Relaxed point defects in TlPO4 (I41/amd)

Each is one defect in a periodic cell, named by the atoms that it adds and removes. Nearby atoms may have rearranged, and its site needn't be the most stable one. Unless it was free, the lattice is the bulk crystal's, which may come from another functional.

Tl in place of one O atom (O47P12Tl13, charge -1), loosely relaxed in r2SCAN+rVV10:
72
Lattice="6.8968 -6.8968 0 3.4484 -3.4484 8.9641 -3.4484 -10.3452 2.988" pbc="T T T"
Tl 0.189 -2.278 0.744
P 3.228 -5.147 0.769
Tl 6.249 -6.719 0.929
O -0.033 -4.345 1.219
O 3.27 -10.646 1.613
O 3.047 -3.929 1.687
O 3.58 -6.275 1.801
Tl 3.472 -8.537 2.264
P -0.093 -5.463 2.284
O -1.027 -8.987 2.823
O 1.321 -8.5 2.833
O 5.683 -8.787 2.912
O 1.228 -1.47 2.919
O 1.158 -5.52 3.145
O 1.348 -12.299 3.164
O -1.019 -11.921 3.249
O 5.706 -12.036 3.333
Tl 3.484 -11.932 3.735
Tl 3.352 -5.128 3.748
P 0.136 -8.719 3.771
P 6.91 -8.619 3.804
O 3.382 -9.808 4.224
O 3.638 -7.434 4.262
O 3.751 -14.028 4.52
O 7.096 -9.846 4.729
O -0.118 -7.525 4.748
O 0.302 -9.883 4.762
O 6.701 -7.444 4.806
Tl 0.032 -12.051 5.24
P 3.512 -8.633 5.22
Tl 6.869 -12.085 5.266
P 3.355 -15.165 5.412
O 2.176 -5.508 5.619
O 4.572 -5.144 5.688
O 2.269 -12.107 5.754
O 4.651 -11.795 5.832
O 2.281 -8.557 6.145
O 4.687 -8.791 6.197
O 4.522 -15.629 6.323
O 2.137 -15.001 6.323
P 3.346 -5.265 6.644
P 3.442 -12.011 6.749
Tl 6.954 -8.652 6.734
Tl -0.032 -8.617 6.712
O -0.158 -13.228 7.151
O 0.209 -10.827 7.195
O 6.92 -10.819 7.217
O 6.701 -13.195 7.292
O 3.111 -4.018 7.413
O 3.54 -6.505 7.541
O 3.596 -13.233 7.683
O 3.255 -10.867 7.763
P -0.003 -12.035 8.144
Tl 3.355 -8.74 8.149
P 6.745 -11.97 8.231
Tl 3.37 -15.573 8.283
O 1.172 -8.279 8.633
O 5.704 -15.559 8.717
O 5.492 -8.894 8.834
O 7.88 -8.5 8.786
O 5.666 -18.705 9.004
O 1.226 -12.244 9.019
O 7.942 -11.98 9.21
O 5.549 -11.822 9.169
P 6.904 -15.294 9.647
Tl 3.407 -12.214 9.736
O 3.676 -14.416 10.209
O 3.313 -16.775 10.286
O 3.062 -10.123 10.392
O 7.16 -16.415 10.645
Tl 7.027 -18.641 11.07
P 3.576 -15.584 11.223

Tl in place of one O atom (O47P12Tl13, charge -3), loosely relaxed in r2SCAN+rVV10:
72
Lattice="6.8968 -6.8968 0 3.4484 -3.4484 8.9641 -3.4484 -10.3452 2.988" pbc="T T T"
Tl 0.26 -2.034 0.729
P 3.048 -4.855 0.757
O -0.164 -4.224 1.199
Tl 5.607 -6.806 1.344
O 2.761 -3.561 1.481
O 3.301 -10.876 1.644
O 3.197 -5.928 1.86
Tl 3.682 -8.613 2.16
P -0.134 -5.332 2.251
O -0.954 -8.836 2.738
O 1.414 -8.459 2.838
O 1.346 -1.411 3.03
O -1.028 -11.58 3.149
O 5.898 -9.156 3.13
O 1.284 -12.2 3.209
O 1.064 -5.213 3.207
O 5.608 -12.1 3.265
Tl 3.441 -11.969 3.691
P 0.19 -8.604 3.719
Tl 3.313 -5.12 3.825
P 7.083 -8.713 3.923
O 3.355 -9.785 4.183
O 3.782 -7.383 4.356
O 3.695 -14.072 4.5
O -0.069 -7.419 4.67
O 0.26 -9.762 4.767
O 7.415 -9.866 4.925
O 6.764 -7.511 4.882
Tl 6.83 -12.028 5.211
Tl 0.031 -11.944 5.242
P 3.575 -8.636 5.194
P 3.303 -15.205 5.407
O 2.25 -12.076 5.745
O 4.611 -11.746 5.745
O 2.188 -5.608 5.685
O 4.578 -5.069 5.715
O 2.329 -8.545 6.128
O 4.731 -8.917 6.162
O 4.492 -15.665 6.303
O 2.131 -14.942 6.384
P 3.446 -11.976 6.714
Tl -0.051 -8.597 6.687
P 3.371 -5.328 6.675
Tl 6.965 -8.675 6.826
O 6.4 -13.301 7.04
O -0.101 -13.238 7.185
O 0.267 -10.846 7.227
O 6.956 -10.943 7.256
O 3.723 -6.547 7.53
O 3.074 -4.116 7.471
O 3.618 -13.194 7.631
O 3.301 -10.836 7.745
P 6.796 -12.232 8.111
Tl 3.298 -8.672 8.138
P 0.056 -12.051 8.196
Tl 3.372 -15.585 8.285
O 1.112 -8.533 8.623
O 5.661 -15.684 8.715
O 5.445 -8.729 8.699
O 8.061 -12.661 8.765
O 7.799 -8.333 8.893
O 5.744 -18.712 9.076
O 1.28 -12.263 9.079
O 5.681 -11.993 9.138
P 6.863 -15.539 9.671
Tl 3.511 -12.129 9.698
O 3.798 -14.329 10.139
O 3.287 -16.668 10.327
O 3.269 -10.02 10.346
O 7.071 -16.694 10.627
Tl 7.011 -19.068 11.227
P 3.559 -15.43 11.203

Tl in place of one O atom (O47P12Tl13, charge +4, atomic moments summing to 0.8 μB), loosely relaxed in r2SCAN+rVV10:
72
Lattice="6.8968 -6.8968 0 3.4484 -3.4484 8.9641 -3.4484 -10.3452 2.988" pbc="T T T"
Tl 0.332 -2.133 0.665
P 3.394 -5.083 0.754
O 0.217 -4.205 1.21
O 3.405 -10.876 1.627
Tl 5.725 -6.735 1.584
O 3.213 -3.884 1.667
O 3.457 -6.302 1.766
Tl 3.152 -8.681 2.224
P 0.004 -5.354 2.238
O 1.205 -1.607 2.678
O 5.695 -8.725 2.792
O 0.96 -8.572 2.819
O -1.414 -8.875 2.898
O 1.324 -12.052 3.203
O 5.72 -12.009 3.171
O -1.05 -11.853 3.199
O 1.178 -5.489 3.237
Tl 3.543 -11.899 3.609
P 6.963 -8.725 3.708
P -0.208 -8.646 3.831
Tl 3.305 -5.071 3.805
O 3.35 -9.655 4.134
O 3.624 -7.278 4.268
O 3.616 -14.111 4.41
O 7.106 -9.952 4.587
O -0.023 -9.789 4.849
O 6.882 -7.577 4.755
O -0.311 -7.427 4.764
Tl 6.945 -12.137 5.25
Tl 0.077 -11.994 5.222
P 3.477 -8.497 5.187
O 2.293 -11.746 5.606
O 4.729 -11.63 5.631
P 3.482 -14.594 5.826
O 2.296 -5.102 5.831
O 4.708 -4.984 5.783
O 2.13 -15.296 6.105
O 4.648 -8.743 6.173
O 2.278 -8.482 6.159
O 4.529 -15.589 6.332
P 3.509 -11.864 6.502
Tl 6.914 -8.755 6.701
Tl 0.038 -8.612 6.765
P 3.521 -5.09 6.774
O 3.558 -13.42 6.935
O -0.052 -13.237 7.142
O 6.826 -13.251 7.286
O 0.124 -10.87 7.294
O 6.976 -10.876 7.257
O 3.608 -6.393 7.628
O 3.452 -11.086 7.796
O 3.458 -3.967 7.856
P 0.04 -12.099 8.194
Tl 3.451 -8.76 8.155
P 6.9 -12.052 8.254
Tl 3.47 -15.826 8.369
O 5.763 -8.71 8.644
O 5.754 -15.679 8.707
O 1.26 -8.553 8.702
O 8.198 -8.588 8.936
O 1.249 -12.276 9.139
O 5.746 -18.967 9.205
O 5.655 -12.011 9.206
O 8.083 -12.059 9.26
P 6.954 -15.551 9.661
Tl 3.378 -12.166 9.776
O 3.645 -14.369 10.112
O 3.307 -9.974 10.216
O 3.484 -16.788 10.362
O 7.061 -16.715 10.672
Tl 6.94 -18.849 11.122
P 3.587 -15.494 11.204

Tl in place of one O atom (O47P12Tl13, charge +2, atomic moments summing to 0.9 μB), loosely relaxed in r2SCAN+rVV10:
72
Lattice="6.8968 -6.8968 0 3.4484 -3.4484 8.9641 -3.4484 -10.3452 2.988" pbc="T T T"
P 3.273 -5.118 0.736
Tl 0.135 -2.068 0.657
O 0.099 -4.155 1.233
Tl 6.003 -6.511 1.496
O 3.09 -3.915 1.662
O 3.563 -6.287 1.768
Tl 3.39 -8.615 2.224
P -0.049 -5.318 2.247
O 1.213 -1.625 2.722
O 5.722 -8.863 2.811
O -1.154 -8.826 2.835
O 1.214 -8.52 2.841
O 1.221 -12.107 3.202
O 5.697 -11.995 3.239
O -1.16 -11.835 3.211
O 1.161 -5.46 3.189
Tl 3.478 -11.887 3.614
P 6.956 -8.769 3.722
Tl 3.314 -5.101 3.749
P 0.02 -8.642 3.806
O 3.398 -9.71 4.152
O 3.668 -7.344 4.253
O 3.79 -13.95 4.528
O 7.18 -9.956 4.66
O 6.824 -7.595 4.745
O 0.123 -9.811 4.814
O -0.135 -7.453 4.783
Tl 6.914 -12.129 5.239
Tl 0.019 -12.033 5.217
P 3.546 -8.559 5.192
O 2.295 -11.775 5.621
O 4.736 -11.54 5.714
O 2.273 -5.325 5.745
O 4.67 -5.113 5.694
P 3.53 -14.466 5.906
O 2.153 -15.112 6.099
O 4.721 -8.748 6.169
O 2.338 -8.541 6.166
O 4.538 -15.52 6.389
P 3.504 -11.795 6.542
Tl 6.956 -8.765 6.737
P 3.491 -5.237 6.702
Tl 0.051 -8.644 6.755
O 3.611 -13.329 7.047
O -0.018 -13.253 7.143
O 6.731 -13.279 7.259
O 0.185 -10.878 7.267
O 7.027 -10.913 7.257
O 3.618 -6.492 7.614
O 3.39 -4.085 7.693
O 3.371 -11.002 7.82
P 0.069 -12.101 8.194
P 6.846 -12.089 8.235
Tl 3.414 -8.727 8.179
Tl 3.438 -15.858 8.365
O 5.707 -15.709 8.725
O 1.196 -8.478 8.692
O 5.571 -8.885 8.756
O 7.949 -8.472 8.768
O 5.757 -18.922 9.138
O 1.281 -12.291 9.127
O 8.03 -12.161 9.239
O 5.622 -11.986 9.178
P 6.9 -15.514 9.673
Tl 3.435 -12.133 9.805
O 3.576 -14.376 10.122
O 3.207 -9.946 10.255
O 3.307 -16.776 10.36
O 6.749 -14.283 10.591
O 7.07 -16.658 10.682
Tl 6.988 -18.886 11.164
P 3.467 -15.493 11.213

Tl in place of one O atom (O47P12Tl13, charge -2, atomic moments summing to 0.8 μB), loosely relaxed in r2SCAN+rVV10:
72
Lattice="6.8968 -6.8968 0 3.4484 -3.4484 8.9641 -3.4484 -10.3452 2.988" pbc="T T T"
Tl 0.283 -2.087 0.736
P 3.103 -4.917 0.756
Tl 5.68 -6.828 1.237
O -0.092 -4.248 1.2
O 2.848 -3.635 1.521
O 3.294 -10.86 1.644
O 3.248 -6.009 1.846
Tl 3.627 -8.614 2.196
P -0.124 -5.356 2.26
O -0.993 -8.871 2.761
O 1.364 -8.482 2.826
O 1.31 -1.447 2.976
O 5.84 -9.119 3.099
O 1.287 -12.21 3.209
O -1.035 -11.646 3.166
O 1.08 -5.281 3.214
O 5.618 -12.066 3.263
Tl 3.443 -11.935 3.693
P 0.157 -8.624 3.739
Tl 3.303 -5.123 3.81
P 7.045 -8.707 3.892
O 3.312 -9.778 4.209
O 3.74 -7.382 4.327
O 3.703 -14.042 4.466
O -0.093 -7.431 4.684
O 0.253 -9.778 4.783
O 7.371 -9.862 4.885
O 6.761 -7.499 4.851
Tl 0.033 -11.961 5.248
Tl 6.832 -12.038 5.219
P 3.541 -8.618 5.202
P 3.313 -15.169 5.374
O 2.249 -12.086 5.75
O 2.2 -5.539 5.703
O 4.598 -5.061 5.695
O 4.614 -11.752 5.754
O 4.707 -8.88 6.162
O 2.311 -8.505 6.152
O 4.483 -15.672 6.253
O 2.119 -14.969 6.321
P 3.444 -11.986 6.718
Tl -0.038 -8.599 6.697
P 3.398 -5.279 6.675
Tl 6.953 -8.664 6.8
O 6.459 -13.286 7.089
O -0.111 -13.244 7.198
O 0.227 -10.853 7.241
O 6.963 -10.915 7.245
O 3.704 -6.509 7.541
O 3.15 -4.059 7.49
O 3.615 -13.212 7.632
O 3.294 -10.849 7.751
P 6.792 -12.175 8.131
Tl 3.322 -8.686 8.142
P 0.04 -12.06 8.204
Tl 3.381 -15.586 8.272
O 1.13 -8.501 8.644
O 5.667 -15.668 8.695
O 5.484 -8.74 8.693
O 8.052 -12.531 8.862
O 7.85 -8.401 8.881
O 5.742 -18.745 9.122
O 1.27 -12.25 9.097
O 5.67 -11.939 9.151
P 6.862 -15.519 9.665
Tl 3.509 -12.147 9.71
O 3.771 -14.346 10.147
O 3.305 -16.695 10.32
O 3.218 -10.039 10.354
O 7.038 -16.675 10.637
Tl 7.061 -18.986 11.204
P 3.559 -15.46 11.205

P in place of one O atom (O47P13Tl12, charge +1), loosely relaxed in r2SCAN+rVV10:
72
Lattice="6.8968 -6.8968 0 3.4484 -3.4484 8.9641 -3.4484 -10.3452 2.988" pbc="T T T"
O 4.75 -5.345 0.247
Tl 0.024 -1.855 0.672
P 6.087 -6.139 0.861
P 3.297 -5.253 0.916
O 0.138 -4.048 1.248
O 3.247 -10.844 1.664
O 3.196 -3.998 1.747
O 3.296 -6.411 1.916
Tl 3.517 -8.662 2.233
P -0.045 -5.199 2.271
O -0.976 -8.823 2.682
O 5.69 -8.766 2.713
O 1.152 -1.515 2.671
O 1.361 -8.508 2.794
O -1.158 -12.053 3.209
O 5.64 -11.923 3.206
O 1.219 -12.259 3.28
O 1.117 -5.26 3.297
Tl 3.417 -11.93 3.736
P 0.157 -8.658 3.73
P 6.877 -8.58 3.677
Tl 3.365 -5.18 3.839
O 3.402 -9.8 4.22
O 3.634 -7.436 4.298
O 3.766 -13.935 4.485
O 7.04 -9.779 4.637
O 6.717 -7.393 4.645
O 0.199 -9.852 4.697
O -0.075 -7.474 4.694
Tl 0 -12.067 5.238
Tl 6.851 -12.069 5.224
P 3.485 -8.63 5.239
P 3.346 -15.1 5.341
O 4.689 -5.27 5.709
O 2.268 -12.026 5.824
O 4.68 -11.736 5.844
O 2.274 -5.431 5.77
O 4.515 -15.669 6.157
O 4.655 -8.781 6.239
O 2.271 -8.576 6.183
O 2.153 -14.994 6.293
Tl 6.87 -8.672 6.637
Tl 0.004 -8.613 6.688
P 3.504 -5.328 6.701
P 3.48 -11.963 6.768
O -0.209 -13.269 7.216
O 6.747 -13.234 7.191
O -0.039 -10.866 7.192
O 7.136 -10.857 7.212
O 3.463 -4.107 7.596
O 3.634 -13.203 7.7
O 3.603 -6.512 7.699
O 3.331 -10.842 7.835
Tl 3.457 -15.549 8.242
P -0.109 -12.059 8.173
P 6.919 -12.054 8.174
Tl 3.418 -8.687 8.233
O 5.704 -15.609 8.65
O 5.811 -8.793 8.694
O 1.183 -8.466 8.715
O 1.176 -12.123 9.046
O 5.74 -11.863 9.144
O 5.639 -18.847 9.187
O 8.09 -12.236 9.159
P 6.873 -15.486 9.666
Tl 3.589 -12.14 9.709
O 3.6 -14.458 10.229
O 3.466 -16.862 10.295
O 3.327 -9.872 10.315
O 6.98 -16.661 10.647
Tl 7.238 -18.852 11.024
P 3.497 -15.64 11.229

P in place of one O atom (O47P13Tl12, charge +3), loosely relaxed in r2SCAN+rVV10:
72
Lattice="6.8968 -6.8968 0 3.4484 -3.4484 8.9641 -3.4484 -10.3452 2.988" pbc="T T T"
O 4.827 -5.249 0.196
Tl 0.046 -1.87 0.714
P 3.358 -5.105 0.808
O 0.129 -4.049 1.271
P 5.323 -6.465 1.366
O 3.649 -6.471 1.68
O 3.535 -10.946 1.797
O 3.246 -4.044 1.855
Tl 3.33 -8.85 2.278
P 0.005 -5.24 2.254
O 1.037 -1.483 2.648
O -1.087 -8.815 2.662
O 5.542 -8.584 2.742
O 1.244 -8.456 2.785
O 5.711 -12.016 3.225
O 1.268 -12.228 3.29
O -1.112 -12.138 3.275
O 1.191 -5.345 3.252
P 0.042 -8.618 3.723
P 6.773 -8.532 3.677
Tl 3.453 -12.088 3.784
Tl 3.299 -5.106 3.915
O 3.736 -14.343 4.119
O 3.536 -7.349 4.247
O 3.341 -9.771 4.339
O 6.907 -9.765 4.585
O 0.119 -9.797 4.714
O -0.199 -7.434 4.668
O 6.738 -7.344 4.666
P 3.952 -15.601 5.025
Tl 6.812 -12.059 5.226
P 3.416 -8.52 5.246
Tl -0.04 -11.982 5.254
O 2.301 -15.874 5.59
O 4.671 -5.007 5.726
O 2.156 -12.201 5.802
O 4.557 -12.069 5.763
O 2.246 -5.063 5.915
O 2.219 -8.385 6.209
O 4.6 -8.617 6.257
O 4.595 -15.286 6.389
Tl 6.83 -8.645 6.603
P 3.36 -12.078 6.746
Tl 0.02 -8.57 6.733
P 3.514 -5.07 6.787
O -0.265 -13.198 7.181
O 6.816 -13.229 7.168
O 6.871 -10.836 7.234
O -0.219 -10.805 7.257
O 3.351 -10.856 7.681
O 3.619 -6.317 7.692
O 3.403 -13.254 7.769
O 3.563 -3.903 7.816
P 6.87 -12.066 8.187
P -0.16 -12.026 8.191
Tl 3.4 -8.646 8.209
Tl 3.507 -15.497 8.313
O 5.782 -8.68 8.707
O 1.222 -8.584 8.725
O 5.737 -15.432 8.761
O 1.125 -12.084 9.037
O 8.08 -12.141 9.128
O 5.701 -12.043 9.205
O 5.615 -18.96 9.273
P 6.933 -15.531 9.708
Tl 3.468 -12.099 9.685
O 3.381 -9.866 10.228
O 3.51 -16.827 10.294
O 3.58 -14.41 10.307
O 6.91 -16.739 10.638
Tl 7.124 -18.872 11.07
P 3.539 -15.619 11.26

P in place of one O atom (O47P13Tl12, charge +5), loosely relaxed in r2SCAN+rVV10:
72
Lattice="6.8968 -6.8968 0 3.4484 -3.4484 8.9641 -3.4484 -10.3452 2.988" pbc="T T T"
Tl 0.152 -1.976 0.572
P 3.567 -5.137 0.704
O 0.17 -4.042 1.255
O 3.992 -6.485 1.632
O 3.455 -10.96 1.683
O 3.43 -4.089 1.788
P 5.595 -6.671 1.878
Tl 3.113 -8.82 2.224
P 0.025 -5.241 2.221
O 1.019 -1.47 2.585
O 0.979 -8.534 2.803
O -1.386 -8.789 2.872
O 5.532 -7.937 2.897
O 1.295 -12.163 3.222
O 5.74 -12.06 3.193
O 1.208 -5.4 3.21
O -1.087 -11.93 3.31
Tl 3.531 -11.983 3.626
P 6.892 -8.461 3.711
P -0.188 -8.607 3.829
Tl 3.291 -5.054 3.828
O 3.586 -9.658 4.129
O 3.547 -14.22 4.346
O 3.395 -7.269 4.338
O 6.698 -9.778 4.383
O -0.025 -9.765 4.826
O -0.247 -7.398 4.767
O 7.061 -7.426 4.824
Tl 6.918 -12.095 5.225
Tl 0.012 -11.961 5.242
P 3.508 -8.514 5.21
O 2.244 -11.639 5.573
O 4.659 -11.933 5.681
O 4.719 -5.016 5.654
P 3.512 -14.702 5.752
O 2.289 -5.029 5.826
O 2.254 -15.722 5.914
O 2.34 -8.706 6.204
O 4.708 -8.651 6.209
O 4.627 -15.487 6.377
P 3.386 -11.981 6.502
Tl 6.923 -8.734 6.708
P 3.56 -5.123 6.698
O 3.133 -13.583 6.83
Tl 0.123 -8.593 6.764
O -0.12 -13.193 7.088
O 6.982 -10.902 7.206
O 6.84 -13.273 7.269
O 0.076 -10.844 7.316
O 3.624 -6.414 7.542
O 3.429 -11.241 7.813
O 3.582 -4.005 7.794
P -0.002 -12.088 8.194
P 6.971 -12.085 8.236
Tl 3.502 -8.741 8.18
Tl 3.581 -15.694 8.465
O 5.792 -15.692 8.743
O 1.29 -8.569 8.716
O 8.203 -8.434 8.725
O 5.802 -8.908 8.844
O 1.206 -12.316 9.123
O 5.707 -19.034 9.189
O 8.169 -12.135 9.207
O 5.741 -11.995 9.224
P 7.001 -15.623 9.688
Tl 3.325 -12.094 9.818
O 3.599 -14.355 10.231
O 3.389 -9.852 10.158
O 3.324 -16.788 10.389
O 7.117 -16.809 10.66
Tl 6.902 -18.981 11.159
P 3.527 -15.542 11.271

P in place of one O atom (O47P13Tl12, charge -1), loosely relaxed in r2SCAN+rVV10:
72
Lattice="6.8968 -6.8968 0 3.4484 -3.4484 8.9641 -3.4484 -10.3452 2.988" pbc="T T T"
P 3.196 -5.04 0.745
Tl 0.136 -1.824 0.741
P 6.104 -6.484 1.013
O -0.004 -3.987 1.262
O 3.33 -10.897 1.697
O 3.295 -6.248 1.717
O 3.083 -3.865 1.733
Tl 3.527 -8.64 2.231
P -0.071 -5.163 2.257
O -1.066 -8.702 2.74
O 1.313 -8.463 2.821
O 5.714 -8.838 2.909
O 1.248 -1.659 2.915
O 1.261 -12.179 3.212
O -1.098 -11.88 3.226
O 1.124 -5.212 3.225
O 5.652 -11.946 3.251
Tl 3.462 -12.053 3.741
P 0.098 -8.589 3.742
Tl 3.387 -5.194 3.714
P 6.919 -8.657 3.822
O 3.32 -9.871 4.238
O 3.59 -7.496 4.179
O 3.733 -14.169 4.437
O 0.141 -9.792 4.715
O -0.091 -7.415 4.731
O 7.046 -9.832 4.84
O 6.772 -7.438 4.769
Tl 0.028 -12.042 5.244
P 3.469 -8.669 5.188
P 3.455 -15.354 5.332
Tl 6.887 -12.055 5.261
O 4.597 -5.333 5.644
O 2.201 -5.595 5.658
O 2.275 -12.14 5.765
O 4.665 -11.861 5.812
O 4.65 -8.76 6.158
O 2.262 -8.537 6.15
O 4.624 -15.7 6.281
O 2.248 -15.183 6.292
P 3.386 -5.312 6.621
P 3.461 -12.033 6.747
Tl -0.016 -8.626 6.719
Tl 6.888 -8.612 6.756
O 6.691 -13.276 7.247
O 0.148 -10.896 7.193
O -0.053 -13.298 7.277
O 7.023 -10.89 7.318
O 3.247 -4.019 7.339
O 3.58 -13.23 7.712
O 3.313 -10.852 7.736
O 3.54 -6.425 7.693
P 0 -12.072 8.202
P 6.838 -12.104 8.244
Tl 3.343 -8.64 8.182
Tl 3.408 -15.517 8.265
O 5.676 -15.67 8.749
O 5.485 -8.686 8.722
O 1.149 -8.545 8.696
O 7.83 -8.297 8.752
O 5.695 -18.785 9.125
O 8.012 -12.317 9.215
O 1.215 -12.113 9.165
O 5.651 -11.94 9.213
P 6.871 -15.55 9.711
Tl 3.475 -12.04 9.732
O 3.326 -16.659 10.241
O 3.636 -14.286 10.236
O 3.278 -9.816 10.276
O 7.024 -16.733 10.681
Tl 6.983 -19.008 11.116
P 3.521 -15.477 11.21

P in place of one O atom (O47P13Tl12, charge +2, atomic moments summing to 0.8 μB), loosely relaxed in r2SCAN+rVV10:
72
Lattice="6.8968 -6.8968 0 3.4484 -3.4484 8.9641 -3.4484 -10.3452 2.988" pbc="T T T"
O 4.73 -4.921 0.079
Tl 0.082 -1.92 0.706
P 3.316 -5.091 0.815
P 5.632 -6.106 0.914
O 0.145 -4.088 1.286
O 3.935 -6.354 1.627
O 3.278 -10.899 1.684
O 3.061 -4.024 1.831
Tl 3.487 -8.724 2.222
P -0.002 -5.27 2.265
O 5.714 -8.594 2.647
O -1.014 -8.841 2.701
O 1.183 -1.483 2.663
O 1.319 -8.491 2.82
O -1.132 -12.056 3.243
O 5.705 -12.003 3.233
O 1.235 -12.245 3.299
O 1.188 -5.415 3.258
Tl 3.462 -11.986 3.722
P 6.898 -8.543 3.657
P 0.113 -8.649 3.752
Tl 3.364 -5.141 3.89
O 3.446 -9.785 4.212
O 3.607 -7.4 4.195
O 3.604 -14.105 4.357
O 7.004 -9.786 4.559
O 0.17 -9.833 4.734
O -0.143 -7.467 4.718
O 6.753 -7.389 4.666
Tl 6.876 -12.073 5.228
P 3.487 -8.582 5.196
Tl 0.038 -12.032 5.267
P 3.18 -15.153 5.363
O 2.279 -12.076 5.818
O 4.672 -11.839 5.763
O 2.277 -5.363 5.847
O 4.694 -5.259 5.782
O 4.378 -15.714 6.132
O 2.266 -8.514 6.122
O 4.658 -8.696 6.2
O 2.069 -14.89 6.378
Tl 6.873 -8.664 6.599
P 3.498 -11.995 6.747
Tl -0.023 -8.602 6.693
P 3.519 -5.334 6.769
O -0.229 -13.246 7.208
O 6.726 -13.205 7.213
O 7.127 -10.823 7.248
O -0.005 -10.858 7.252
O 3.68 -13.205 7.714
O 3.606 -6.543 7.727
O 3.504 -4.147 7.747
O 3.398 -10.843 7.774
P -0.086 -12.069 8.205
P 6.944 -12.038 8.198
Tl 3.373 -8.705 8.209
Tl 3.469 -15.53 8.27
O 5.707 -15.619 8.647
O 5.742 -8.833 8.734
O 1.178 -8.464 8.689
O 8.138 -12.253 9.145
O 1.194 -12.202 9.069
O 5.653 -18.9 9.219
O 5.788 -11.842 9.222
P 6.889 -15.533 9.663
Tl 3.561 -12.141 9.707
O 3.618 -14.454 10.246
O 3.457 -16.867 10.327
O 3.326 -9.909 10.267
O 7.006 -16.718 10.615
Tl 7.203 -18.971 11.091
P 3.514 -15.636 11.247
